Relaxed structures from a DFT study of the reaction Si-O + HCl → Si-Cl + H-O of one molecule with one Si-O bond in organosilicate glass (SiCOH) with one methyl group to each Si (modelled as Si22C22O33H66)

They can include metastable forms, forms that only their symmetry keeps from distorting, and reference structures, such as a clean host or a free molecule. Many lattices were held, and may come from another functional. Learned potentials proposed many of the starting structures, and made any amorphous part.

A cell of the film with the gas or its products, at a minimum along the reaction's path (22 C, 1 Cl, 67 H, 33 O and 22 Si atoms), relaxed in r2SCAN+rVV10:
145
Lattice="11.9226 0.101 -0.072 0.0994 11.7058 -0.0318 -0.0716 -0.0326 11.9666" pbc="T T T"
O 0.411 1.55 0.023
H 9.146 7.199 -0.012
O 4.505 4.729 0.178
O 6.148 0.168 0.398
O 2.173 3.491 0.434
Si 4.571 0.56 0.487
O 4.451 2.162 0.64
Si 10.044 10.611 0.8
Si 3.704 3.566 0.988
O 7.005 4.605 1.069
O 8.449 10.607 1.134
H 4.376 7.821 1.189
H 2.809 8.645 1.176
O 10.565 0.314 1.346
H 10.458 8.25 1.438
H 11.948 9.202 1.443
Si 11.712 1.446 1.462
H 2.896 6.902 1.474
H 7.91 7.545 1.543
H 8.35 2.029 1.599
H 0.236 5.582 1.59
Si 7.261 11.587 1.636
C 3.391 7.859 1.669
C 10.879 9.228 1.686
O 4.051 11.56 1.778
O 11.03 2.856 1.852
O 9.309 4.76 2.329
C 7.793 1.464 2.353
Si 7.755 5.215 2.373
C 7.619 7.049 2.472
C 0.11 5.324 2.647
H 1.511 11.532 2.568
H 6.967 2.098 2.693
H 6.587 7.339 2.691
C 1.038 0.838 2.783
H 1.901 1.508 2.787
C 3.738 3.927 2.79
Si 10.73 4.143 2.786
H 10.78 9.367 2.769
O 6.358 10.803 2.765
H 3.389 4.946 2.99
H 1.075 4.972 3.023
H 4.772 3.876 3.148
H 11.766 6.339 3.115
H 8.462 1.295 3.205
Si 4.792 11.088 3.164
H 8.247 7.445 3.279
H 3.129 3.237 3.381
Si 3.543 8.225 3.472
O 7.054 4.509 3.673
O 4.051 9.766 3.693
H 0.582 0.867 3.779
H 1.146 8.574 3.951
O 4.7 7.26 4.117
H 5.059 1.613 4.167
O 10.684 3.61 4.327
C 1.973 8.04 4.432
C 4.588 0.682 4.494
H 1.693 6.986 4.525
H 3.545 0.903 4.75
H 11.363 7.677 5.245
Si 7.168 4.769 5.279
H 5.095 0.353 5.408
H 2.086 8.44 5.447
H 9.627 7.399 5.538
O 6.665 6.279 5.591
Si 5.309 7.163 5.625
H 6.332 9.386 5.608
O 8.729 4.727 5.701
Si 10.121 3.9 5.824
H 5.141 3.531 5.923
H 6.577 2.496 6.016
C 10.587 7.629 6.014
H 0.21 11.36 6.024
H 9.236 1.631 6.184
C 6.199 3.507 6.202
H 1.961 11.255 6.246
C 5.715 8.823 6.318
O 4.177 6.376 6.496
H 10.512 8.617 6.48
H 4.811 9.407 6.519
O 11.16 4.875 6.616
C 9.864 2.33 6.748
C 1.027 11.582 6.718
H 0.979 0.963 6.879
H 10.802 1.82 6.979
H 6.284 8.715 7.247
H 6.274 3.702 7.277
Si 10.96 6.349 7.288
H 3.621 1.227 7.566
H 9.365 2.541 7.701
H 3.848 3.711 7.973
H 2.215 4.399 7.967
O 1.048 9.105 8.033
H 8.06 10.467 8.04
Si 3.9 6.169 8.083
H 4.641 11.533 8.111
O 0.412 6.561 8.176
Si 0.792 10.682 8.311
C 4.104 0.786 8.444
C 3.218 4.496 8.398
O 9.727 6.251 8.357
O 2.888 7.326 8.597
H 4.927 1.445 8.741
H 8.329 0.34 8.802
Si 1.335 7.722 8.837
O 11.204 10.98 8.809
O 5.314 6.397 8.853
C 8.353 10.974 8.966
O 7.612 7.543 9.332
O 9.994 8.675 9.277
H 5.238 9.526 9.412
O 1.865 11.176 9.432
H 11.568 3.586 9.456
H 3.142 4.311 9.474
Si 9.202 7.266 9.511
H 5.619 3.729 9.621
Si 9.947 10.28 9.574
H 7.556 10.821 9.703
Si 2.915 0.554 9.832
H 7.355 3.96 9.87
Si 6.124 7.295 9.94
H 0.725 4.772 10.06
O 2.207 1.974 10.191
C 5.308 8.898 10.305
C 6.416 3.7 10.369
C 0.142 3.913 10.405
H 6.495 2.675 10.749
C 1.091 7.93 10.652
H 4.292 8.742 10.681
Cl 9.267 2.113 10.765
H 0.071 8.22 10.914
H 10.47 1.701 11.008
H 11.285 4.376 11.008
H 1.764 8.722 10.999
H 5.867 9.458 11.063
O 3.702 0.014 11.153
C 9.548 6.563 11.176
H 1.349 7.015 11.199
O 10.177 10.472 11.168
Si 1.218 2.7 11.256
H 9.157 5.544 11.268
O 6.243 6.418 11.308
H 10.623 6.53 11.376
Si 6.01 4.865 11.736

A cell of the film with the gas or its products, at a minimum along the reaction's path (22 C, 1 Cl, 67 H, 33 O and 22 Si atoms), relaxed in r2SCAN+rVV10:
145
Lattice="11.9226 0.101 -0.072 0.0994 11.7058 -0.0318 -0.0716 -0.0326 11.9666" pbc="T T T"
O 0.648 1.52 0.023
O 2.116 3.738 0.039
Si 4.602 0.71 0.269
H 6.822 1.035 0.34
O 4.136 2.177 0.75
Si 3.584 3.705 0.751
Si 10.214 10.576 0.821
O 6.998 4.588 0.931
H 4.281 7.721 1.133
H 2.983 8.92 1.06
O 10.695 0.324 1.256
H 10.881 8.244 1.319
H 0.366 9.207 1.299
Si 11.876 1.424 1.407
H 2.6 7.223 1.387
H 8.102 7.444 1.418
O 8.697 10.498 1.45
O 4.516 11.412 1.488
H 0.189 5.613 1.643
C 3.326 8.02 1.582
C 11.248 9.244 1.565
O 11.215 2.836 1.835
O 9.269 4.538 2.228
Si 7.763 5.137 2.25
C 7.771 6.978 2.348
H 1.692 11.477 2.434
C 3.525 4.296 2.49
Cl 7.809 1.469 2.553
H 3.191 5.334 2.561
C 11.898 5.481 2.621
H 6.763 7.347 2.567
C 1.193 0.76 2.718
H 2.041 1.452 2.744
H 11.241 9.34 2.656
Si 10.724 4.068 2.757
Si 8.027 11.118 2.791
H 4.533 4.248 2.92
O 6.519 10.576 2.977
Si 4.964 11.109 3.018
H 2.861 3.68 3.106
H 11.48 6.378 3.09
H 0.925 5.152 3.185
H 8.428 7.318 3.157
Si 3.523 8.382 3.388
O 6.968 4.513 3.535
O 4.028 9.929 3.584
H 0.764 0.713 3.725
H 5.16 1.761 3.746
O 4.691 7.411 4.006
H 1.17 8.818 3.984
C 4.699 0.861 4.162
H 10.028 11.257 4.2
O 10.653 3.531 4.3
C 9.042 10.789 4.291
H 3.642 1.072 4.359
H 1.643 7.161 4.41
C 1.98 8.202 4.39
H 9.181 9.712 4.43
H 5.174 0.65 5.127
Si 7.102 4.814 5.13
H 11.324 7.693 5.087
H 8.556 11.185 5.189
O 6.647 6.345 5.416
H 9.583 7.411 5.367
H 2.149 8.515 5.427
O 8.67 4.761 5.531
Si 5.309 7.252 5.506
H 6.334 9.472 5.525
H 5.059 3.616 5.796
Si 10.035 3.912 5.756
C 10.539 7.655 5.846
H 6.488 2.575 5.921
H 11.877 11.637 5.94
C 6.115 3.591 6.084
H 1.716 11.4 6.106
H 9.092 1.687 6.16
C 5.742 8.89 6.24
H 10.458 8.649 6.299
O 4.194 6.445 6.381
O 11.057 4.908 6.546
H 4.842 9.468 6.48
C 0.723 0.016 6.685
C 9.682 2.401 6.745
H 0.799 1.096 6.849
H 10.583 1.888 7.09
H 6.185 3.81 7.154
Si 10.883 6.409 7.159
H 6.335 8.763 7.151
H 3.647 1.293 7.412
H 9.095 2.676 7.629
H 2.176 4.499 7.81
O 0.853 9.196 7.895
Si 3.832 6.306 7.96
O 0.334 6.624 8.047
H 8.209 11.272 8.002
H 4.697 11.642 8.01
H 3.804 3.847 8.064
O 9.638 6.398 8.218
Si 0.702 10.776 8.232
C 4.115 0.881 8.312
C 3.123 4.658 8.336
O 2.801 7.5 8.346
H 4.902 1.574 8.63
Si 1.246 7.82 8.667
O 5.202 6.548 8.8
O 11.198 11.127 8.905
O 9.849 8.872 9.069
C 8.371 11.338 9.084
O 7.526 7.654 9.226
O 1.907 11.183 9.243
H 6.08 3.986 9.281
H 8.347 0.692 9.382
H 2.933 4.574 9.411
Si 9.126 7.435 9.36
H 5.199 9.645 9.472
H 11.114 3.105 9.56
Si 9.889 10.425 9.571
H 7.488 10.936 9.591
Si 2.881 0.632 9.659
H 0.143 4.496 9.693
O 2.098 2.032 9.935
H 7.734 4.04 9.913
Si 6.064 7.39 9.888
C 6.693 3.808 10.169
C 11.699 3.756 10.219
C 5.274 8.983 10.341
H 6.628 2.747 10.429
C 1.056 7.984 10.492
H 4.26 8.829 10.724
H 0.051 8.296 10.784
H 1.76 8.74 10.856
O 3.614 0.142 11.026
H 11.024 4.147 10.989
C 9.569 6.795 11.029
H 1.288 7.039 10.998
Si 1.143 2.709 11.07
H 10.643 6.608 11.109
H 5.849 9.506 11.113
O 6.255 6.452 11.208
O 10.046 10.393 11.188
H 9.047 5.86 11.253
Si 6.085 4.867 11.548
O 6.066 0.697 11.693
O 4.503 4.596 11.819
H 9.289 7.523 11.795

A cell of the film after the reaction (22 C, 1 Cl, 67 H, 33 O and 22 Si atoms), relaxed in r2SCAN+rVV10:
145
Lattice="11.9226 0.101 -0.072 0.0994 11.7058 -0.0318 -0.0716 -0.0326 11.9666" pbc="T T T"
O 0.635 1.521 0.025
O 2.124 3.725 0.052
Si 4.605 0.696 0.256
H 6.826 1.007 0.327
O 4.157 2.169 0.736
Si 3.6 3.695 0.748
Si 10.218 10.559 0.826
O 6.997 4.588 0.935
H 4.266 7.732 1.138
H 2.944 8.904 1.064
O 10.706 0.301 1.27
H 10.875 8.221 1.302
H 0.361 9.187 1.341
Si 11.874 1.416 1.413
H 2.599 7.201 1.407
H 8.086 7.449 1.4
O 8.694 10.49 1.439
O 4.509 11.401 1.476
C 3.308 8.014 1.591
C 11.234 9.217 1.576
H 0.223 5.581 1.661
O 11.195 2.818 1.846
O 9.277 4.556 2.222
Si 7.767 5.146 2.248
C 7.768 6.988 2.337
H 1.699 11.478 2.438
Cl 7.806 1.462 2.528
C 3.559 4.28 2.49
H 3.233 5.32 2.568
C 11.92 5.451 2.637
H 6.763 7.355 2.566
C 1.204 0.764 2.716
H 2.053 1.454 2.728
H 11.195 9.292 2.669
Si 10.719 4.06 2.764
Si 8.024 11.113 2.779
H 4.57 4.223 2.91
O 6.514 10.575 2.967
Si 4.96 11.111 3.008
H 2.897 3.667 3.109
H 11.516 6.355 3.105
H 8.435 7.335 3.136
H 0.938 5.103 3.209
Si 3.515 8.388 3.393
O 6.983 4.521 3.538
O 4.023 9.935 3.581
H 0.783 0.725 3.727
H 5.148 1.771 3.712
O 4.685 7.418 4.006
H 1.173 8.854 4.015
C 4.7 0.87 4.143
H 10.023 11.257 4.19
O 10.623 3.527 4.306
C 9.036 10.791 4.281
H 3.645 1.073 4.351
H 1.622 7.183 4.413
C 1.976 8.219 4.406
H 9.172 9.714 4.427
H 5.192 0.672 5.102
Si 7.095 4.824 5.134
H 11.317 7.695 5.082
H 8.551 11.192 5.177
O 6.651 6.361 5.409
H 9.577 7.407 5.367
H 2.157 8.514 5.447
Si 5.308 7.262 5.504
H 6.309 9.491 5.513
O 8.655 4.757 5.561
H 5.036 3.627 5.754
Si 10.023 3.909 5.768
C 10.533 7.655 5.843
H 6.465 2.596 5.943
H 11.869 11.617 5.926
C 6.082 3.613 6.075
H 1.709 11.389 6.093
H 9.109 1.673 6.179
C 5.738 8.9 6.238
H 10.449 8.648 6.295
O 4.198 6.449 6.38
O 11.053 4.908 6.544
H 4.838 9.47 6.498
C 0.714 0.005 6.669
H 0.786 1.087 6.825
C 9.686 2.398 6.763
H 10.592 1.9 7.115
H 6.116 3.852 7.142
H 6.352 8.775 7.136
Si 10.883 6.41 7.156
H 3.639 1.297 7.399
H 9.092 2.67 7.642
H 2.181 4.499 7.783
O 0.854 9.194 7.888
Si 3.834 6.305 7.957
O 0.337 6.624 8.04
H 8.205 11.298 8.029
H 4.711 11.668 8.013
H 3.804 3.845 8.07
O 9.642 6.402 8.218
Si 0.701 10.775 8.222
C 4.111 0.901 8.305
C 3.119 4.658 8.327
O 2.804 7.5 8.345
H 4.885 1.611 8.619
Si 1.248 7.819 8.663
O 5.202 6.541 8.801
O 11.202 11.125 8.902
O 9.843 8.877 9.065
C 8.382 11.357 9.109
O 7.524 7.654 9.22
O 1.911 11.188 9.224
H 6.107 3.98 9.278
H 8.377 0.709 9.409
H 2.908 4.578 9.398
Si 9.125 7.438 9.357
H 5.192 9.642 9.482
Si 2.878 0.638 9.65
H 11.11 3.132 9.578
Si 9.895 10.426 9.576
H 7.499 10.968 9.626
H 0.156 4.511 9.71
O 2.088 2.032 9.939
H 7.754 4.023 9.928
Si 6.065 7.386 9.886
C 6.709 3.8 10.174
C 11.705 3.774 10.236
C 5.272 8.975 10.346
H 6.633 2.739 10.432
C 1.056 7.989 10.487
H 4.261 8.818 10.734
H 0.048 8.294 10.778
H 1.752 8.757 10.844
O 3.613 0.139 11.012
H 11.037 4.17 11.009
C 9.566 6.798 11.027
H 1.299 7.052 11.001
Si 1.141 2.71 11.079
H 10.642 6.624 11.112
H 5.85 9.497 11.118
H 9.055 5.855 11.243
O 6.263 6.447 11.205
O 10.067 10.383 11.191
Si 6.092 4.862 11.546
O 6.07 0.668 11.681
O 4.508 4.591 11.81
H 9.273 7.518 11.795

A cell of the film after the gas was taken out (22 C, 66 H, 33 O and 22 Si atoms), relaxed in r2SCAN+rVV10:
143
Lattice="11.9226 0.101 -0.072 0.0994 11.7058 -0.0318 -0.0716 -0.0326 11.9666" pbc="T T T"
O 4.551 4.739 -0.017
O 2.166 3.637 0.121
O 0.736 1.406 0.241
O 6.119 0.226 0.41
Si 4.534 0.594 0.485
O 4.37 2.196 0.513
Si 3.657 3.637 0.776
Si 10.031 10.592 0.829
O 6.957 4.582 1.086
H 2.998 8.757 1.12
O 8.419 10.629 1.091
O 10.523 0.355 1.203
H 4.63 8.079 1.211
H 3.229 7.013 1.343
Si 11.747 1.373 1.51
H 0.122 5.618 1.538
H 8.024 7.441 1.471
H 8.371 2.044 1.57
C 3.615 8 1.618
H 11.899 9.233 1.636
Si 7.248 11.618 1.624
H 10.39 8.322 1.739
O 11.108 2.832 1.809
O 4.036 11.672 1.826
C 10.834 9.311 1.882
C 7.823 1.482 2.332
O 9.271 4.619 2.313
Si 7.748 5.169 2.372
C 7.719 7.009 2.427
C 3.622 4.008 2.578
C 0.033 5.348 2.597
H 6.709 7.366 2.649
H 7.015 2.126 2.696
Si 10.734 4.093 2.753
H 3.255 5.02 2.776
O 6.349 10.851 2.766
H 1.337 11.382 2.791
H 1.023 5.046 2.949
H 10.746 9.563 2.945
C 0.818 0.67 3.009
H 4.641 3.956 2.979
H 2.994 3.304 3.133
H 11.654 6.343 3.079
H 1.657 1.343 3.212
H 8.511 1.3 3.165
H 8.382 7.395 3.21
Si 4.794 11.171 3.193
Si 3.634 8.294 3.442
O 7.007 4.52 3.679
O 4.053 9.853 3.737
H 1.201 8.533 3.819
H 0.199 0.626 3.911
O 4.79 7.349 4.116
H 5.083 1.699 4.183
O 10.725 3.565 4.299
C 2.027 8.009 4.312
H 1.782 6.943 4.352
C 4.627 0.765 4.525
H 3.591 0.981 4.808
H 11.517 7.586 5.187
Si 7.18 4.795 5.276
H 2.086 8.373 5.345
H 5.158 0.44 5.426
H 9.765 7.328 5.389
O 8.755 4.709 5.634
O 6.732 6.324 5.587
Si 5.371 7.205 5.631
H 6.344 9.443 5.651
Si 10.128 3.857 5.785
C 10.7 7.561 5.911
H 5.15 3.592 5.969
H 9.236 1.582 6.074
H 6.583 2.554 6.1
H 0.154 11.359 6.068
C 6.209 3.573 6.246
H 1.909 11.229 6.214
H 10.607 8.559 6.352
C 5.754 8.854 6.363
O 4.24 6.377 6.468
O 11.155 4.809 6.616
H 4.838 9.414 6.584
C 9.821 2.28 6.684
C 1 11.555 6.733
H 0.97 0.931 6.919
H 10.746 1.776 6.975
Si 10.978 6.31 7.234
H 6.287 3.812 7.312
H 6.342 8.75 7.28
H 3.736 1.174 7.589
H 9.252 2.483 7.598
H 2.24 4.367 7.814
Si 3.902 6.155 8.043
O 0.965 9.042 7.996
H 3.861 3.689 8.056
O 0.404 6.489 8.179
H 8.284 11.291 8.164
H 4.815 11.544 8.186
O 9.701 6.304 8.253
Si 0.822 10.626 8.314
C 3.186 4.495 8.352
C 4.202 0.766 8.491
O 2.881 7.326 8.514
H 4.963 1.48 8.826
Si 1.325 7.675 8.803
O 5.29 6.356 8.867
O 11.296 11.01 8.931
O 9.909 8.779 9.09
O 7.587 7.565 9.242
C 8.481 11.276 9.241
H 2.983 4.377 9.422
Si 9.187 7.344 9.39
H 5.178 9.478 9.417
O 2.004 11.016 9.36
H 5.969 3.669 9.531
H 8.478 0.606 9.614
Si 10.002 10.314 9.631
H 11.145 2.857 9.71
H 7.609 10.842 9.743
Si 2.954 0.471 9.814
H 0.159 4.259 9.758
Si 6.134 7.274 9.91
H 7.654 3.863 10.044
O 2.141 1.85 10.099
C 11.724 3.55 10.331
C 5.293 8.855 10.31
C 6.64 3.639 10.395
C 1.118 7.875 10.622
H 4.293 8.68 10.716
H 6.635 2.622 10.803
H 0.117 8.207 10.909
H 1.829 8.634 10.969
H 5.862 9.431 11.048
H 11.048 3.975 11.081
H 10.702 6.499 11.123
C 9.629 6.704 11.061
H 1.344 6.94 11.149
O 3.784 11.665 11.147
Si 1.187 2.558 11.214
O 10.233 10.226 11.237
H 9.096 5.775 11.287
O 6.366 6.387 11.257
Si 6.084 4.841 11.677
H 9.376 7.431 11.837

A cell of the film with the gas or its products, at a minimum along the reaction's path (22 C, 1 Cl, 67 H, 33 O and 22 Si atoms), relaxed in r2SCAN+rVV10:
145
Lattice="11.9226 0.101 -0.072 0.0994 11.7058 -0.0318 -0.0716 -0.0326 11.9666" pbc="T T T"
O 4.59 4.71 -0.04
O 2.194 3.639 0.07
O 6.087 0.164 0.302
O 0.762 1.421 0.255
Si 4.508 0.556 0.417
O 4.371 2.159 0.451
Si 3.68 3.609 0.734
Si 10.047 10.594 0.74
O 8.429 10.632 0.992
O 10.522 0.359 1.134
O 6.987 4.619 1.086
H 3.007 8.732 1.111
H 4.533 7.834 1.186
H 8.35 2.082 1.364
H 2.998 6.987 1.403
Si 11.736 1.369 1.497
H 8.03 7.485 1.531
Si 7.264 11.64 1.484
H 0.259 5.536 1.614
C 3.531 7.918 1.625
H 10.432 8.308 1.602
H 11.922 9.256 1.552
O 11.091 2.824 1.808
C 10.85 9.304 1.779
O 4.06 11.639 1.783
C 7.802 1.537 2.137
O 9.3 4.659 2.311
Si 7.77 5.19 2.383
H 6.976 2.177 2.468
C 3.649 3.949 2.542
C 7.718 7.029 2.474
C 0.08 5.3 2.669
H 6.699 7.364 2.688
O 6.413 10.888 2.699
Si 10.736 4.077 2.772
H 3.286 4.959 2.757
H 10.728 9.532 2.844
H 1.321 11.368 2.769
H 4.668 3.887 2.94
C 0.768 0.638 3.01
H 8.481 1.393 2.986
H 3.019 3.237 3.085
H 1.033 4.991 3.111
H 11.675 6.317 3.099
Si 4.833 11.154 3.139
H 1.578 1.325 3.277
H 8.364 7.411 3.272
Si 3.624 8.267 3.436
O 7.032 4.504 3.672
O 4.165 9.8 3.672
H 0.112 0.539 3.88
H 1.22 8.693 3.863
H 7.637 10.59 3.974
O 4.729 7.273 4.122
H 5.124 1.667 4.155
O 10.678 3.517 4.304
C 2.017 8.109 4.336
H 1.701 7.061 4.364
C 4.672 0.727 4.488
H 3.638 0.935 4.783
Cl 8.616 10.54 4.846
H 11.508 7.548 5.172
Si 7.17 4.769 5.276
H 5.213 0.39 5.379
H 9.754 7.321 5.389
H 2.111 8.45 5.374
O 6.695 6.291 5.587
Si 5.306 7.126 5.641
O 8.738 4.689 5.662
H 6.131 9.432 5.721
Si 10.105 3.822 5.798
H 5.137 3.538 5.929
C 10.698 7.532 5.905
H 0.146 11.271 5.967
H 9.214 1.549 6.118
H 6.584 2.518 6.082
H 1.904 11.168 6.117
C 6.192 3.531 6.221
H 10.624 8.53 6.346
C 5.603 8.773 6.416
O 4.2 6.248 6.463
O 11.153 4.777 6.602
C 0.99 11.492 6.628
C 9.803 2.256 6.712
H 4.657 9.254 6.694
H 0.943 0.872 6.792
H 10.731 1.755 7.001
Si 10.973 6.276 7.223
H 6.25 3.771 7.288
H 6.23 8.675 7.307
H 3.74 1.175 7.564
H 9.245 2.473 7.631
H 2.213 4.297 7.895
O 0.968 9.003 7.943
H 8.261 11.211 8.049
H 3.838 3.631 8.145
Si 3.877 6.09 8.05
O 9.697 6.261 8.245
O 0.397 6.454 8.172
Si 0.806 10.592 8.224
H 4.799 11.535 8.168
C 3.162 4.445 8.421
C 4.187 0.758 8.472
O 2.874 7.287 8.491
H 4.947 1.464 8.825
Si 1.319 7.649 8.774
O 11.27 10.982 8.815
O 5.276 6.314 8.853
O 9.898 8.747 9.042
C 8.455 11.233 9.126
O 7.569 7.539 9.191
O 1.97 11.008 9.28
Si 9.169 7.32 9.357
H 5.136 9.45 9.385
H 8.441 0.575 9.466
H 6.068 3.675 9.517
H 2.971 4.362 9.496
Si 9.984 10.296 9.539
H 7.587 10.803 9.64
H 11.103 2.869 9.745
Si 2.911 0.455 9.767
H 0.134 4.258 9.762
Si 6.123 7.253 9.874
O 2.098 1.829 10.065
H 7.737 3.848 10.086
C 11.707 3.557 10.348
C 5.276 8.83 10.276
C 6.709 3.637 10.403
C 1.109 7.882 10.589
H 4.287 8.645 10.704
H 6.678 2.619 10.808
H 0.11 8.228 10.865
H 1.826 8.637 10.93
C 9.583 6.713 11.048
H 5.856 9.411 11.001
H 11.057 3.996 11.113
H 1.32 6.951 11.129
O 10.239 10.255 11.143
O 3.716 11.628 11.109
Si 1.183 2.559 11.198
O 6.371 6.389 11.234
H 10.663 6.581 11.164
H 9.102 5.753 11.257
Si 6.121 4.843 11.668
H 9.242 7.425 11.805

A cell of the film with the gas or its products, at a minimum along the reaction's path (22 C, 1 Cl, 67 H, 33 O and 22 Si atoms), relaxed in r2SCAN+rVV10:
145
Lattice="11.9226 0.101 -0.072 0.0994 11.7058 -0.0318 -0.0716 -0.0326 11.9666" pbc="T T T"
O 2.013 3.604 0.045
H 9.707 7.197 0.038
O 0.66 1.324 0.139
O 4.383 4.756 0.055
Si 4.697 0.705 0.364
H 9.68 2.119 0.446
Si 7.611 0.854 0.642
O 4.186 2.209 0.645
O 8.457 11.113 0.649
Si 3.449 3.654 0.806
Si 10.015 10.638 0.797
O 6.734 4.288 1.171
O 10.784 0.137 1.476
H 11.501 5.683 1.502
H 8.088 6.91 1.53
H 3.419 7.446 1.527
H 2.882 9.138 1.496
Si 0.047 1.135 1.634
H 4.601 8.758 1.643
H 9.401 8.445 1.746
H 11.155 8.701 1.765
O 4.879 11.647 1.774
C 3.598 8.443 1.949
C 10.183 9.187 1.908
O 11.314 2.66 1.988
O 7.1 1.153 2.186
O 9.058 3.969 2.385
Si 7.615 4.716 2.472
C 7.767 6.548 2.51
H 1.846 11.318 2.515
C 3.27 4.141 2.571
H 2.872 5.161 2.625
C 11.494 5.423 2.566
H 6.79 6.996 2.726
C 1.34 0.59 2.822
H 2.184 1.287 2.849
Si 5.918 0.308 2.927
Si 10.613 3.833 2.852
H 0.609 5.243 2.972
H 10.113 9.511 2.952
H 2.605 3.489 3.145
H 4.253 4.159 3.055
H 11.022 6.246 3.113
H 8.469 6.898 3.273
Cl 6.835 10.216 3.512
H 0.939 0.513 3.838
O 6.844 4.188 3.818
Si 3.461 8.431 3.795
H 1.009 8.484 3.98
H 5.032 2.229 4.1
H 1.613 6.833 4.202
O 4.666 7.454 4.345
C 5.194 1.18 4.364
O 10.703 3.381 4.417
C 1.812 7.885 4.424
O 3.667 9.929 4.468
H 4.59 10.214 4.495
H 4.234 0.73 4.638
H 5.859 1.149 5.23
H 11.297 7.46 5.195
Si 7.126 4.679 5.356
O 6.695 6.237 5.497
H 1.763 8.017 5.511
O 8.727 4.64 5.608
H 9.575 7.332 5.63
Si 5.369 7.135 5.773
Si 10.077 3.769 5.867
C 10.585 7.501 6.022
H 6.325 9.396 6.048
H 0.249 11.305 6.083
H 2.002 11.145 6.24
H 9.084 1.558 6.284
H 5.191 3.512 6.345
H 10.625 8.507 6.453
C 6.254 3.619 6.576
O 4.325 6.224 6.637
H 6.7 2.623 6.65
O 11.106 4.746 6.664
C 5.828 8.667 6.694
C 9.725 2.248 6.843
C 1.095 11.477 6.758
H 1.071 0.851 6.964
H 10.639 1.708 7.108
H 4.93 9.138 7.111
Si 10.939 6.234 7.311
H 6.514 8.428 7.512
H 6.342 4.094 7.558
H 3.802 0.996 7.66
H 9.212 2.513 7.775
H 2.274 4.352 8.007
O 0.983 8.948 8.035
Si 3.945 6.1 8.212
O 0.389 6.41 8.22
H 8.224 10.676 8.195
H 3.855 3.613 8.291
Si 0.859 10.537 8.323
H 4.835 11.353 8.299
O 9.685 6.188 8.365
C 4.243 0.594 8.579
C 3.213 4.454 8.562
O 2.878 7.26 8.578
H 5.018 1.293 8.914
Si 1.317 7.587 8.859
O 11.293 10.911 8.854
O 5.295 6.399 9.073
H 8.453 0.377 9.241
C 8.491 10.991 9.21
O 10.025 8.609 9.293
O 1.992 10.914 9.436
H 11.174 2.676 9.484
O 7.655 7.466 9.505
H 5.614 3.911 9.55
H 0.125 4.115 9.589
H 2.983 4.366 9.629
Si 9.254 7.196 9.566
H 5.364 9.512 9.721
Si 10.087 10.195 9.676
Si 2.949 0.367 9.873
H 7.34 3.946 9.916
H 7.676 10.693 9.877
O 2.155 1.774 10.069
C 11.678 3.394 10.139
Si 6.178 7.239 10.15
C 6.352 3.708 10.326
H 6.322 2.642 10.554
C 5.424 8.852 10.591
C 1.126 7.752 10.686
H 8.873 1.777 10.835
H 10.932 3.795 10.833
H 0.133 8.077 11.003
H 1.85 8.491 11.048
H 4.411 8.721 10.982
Si 1.12 2.471 11.118
H 10.801 6.155 11.141
C 9.75 6.458 11.18
H 1.356 6.796 11.175
O 10.458 10.285 11.257
O 3.733 11.64 11.269
H 9.151 5.57 11.409
H 6.017 9.362 11.36
O 6.345 6.307 11.484
O 6.148 0.685 11.736
Si 5.925 4.762 11.777
C 8.665 2.063 11.872
H 8.259 3.069 11.881
